Relaxed point defects in Ni2GaGe3 (P-4m2)

Each is one defect in a periodic cell, named by the atoms that it adds and removes. Nearby atoms may have rearranged, and its site needn't be the most stable one. Unless it was free, the lattice is the bulk crystal's, which may come from another functional.

One interstitial H atom (Ga2Ge6HNi4), relaxed in r2SCAN with the lattice free:
13
Lattice="-3.9517 -4.0045 -0.003 -3.9517 4.0045 -0.0029 3.9473 0.0001 -5.8869" pbc="T T T"
Ge -1.982 -1.912 -5.884
Ge 1.969 -1.919 -5.881
Ga -0.12 0.087 -5.651
Ni 0.015 -1.915 -4.383
Ni 0.015 2.088 -4.383
Ge -4.08 0.087 -3.183
Ge -1.988 -1.906 -2.921
Ge -0.026 0.087 -2.905
Ge -1.988 2.079 -2.921
Ni -5.965 0.087 -1.495
H -3.578 0.087 -1.477
Ni -2.013 0.087 -1.471
Ga -3.971 -3.918 -0.042
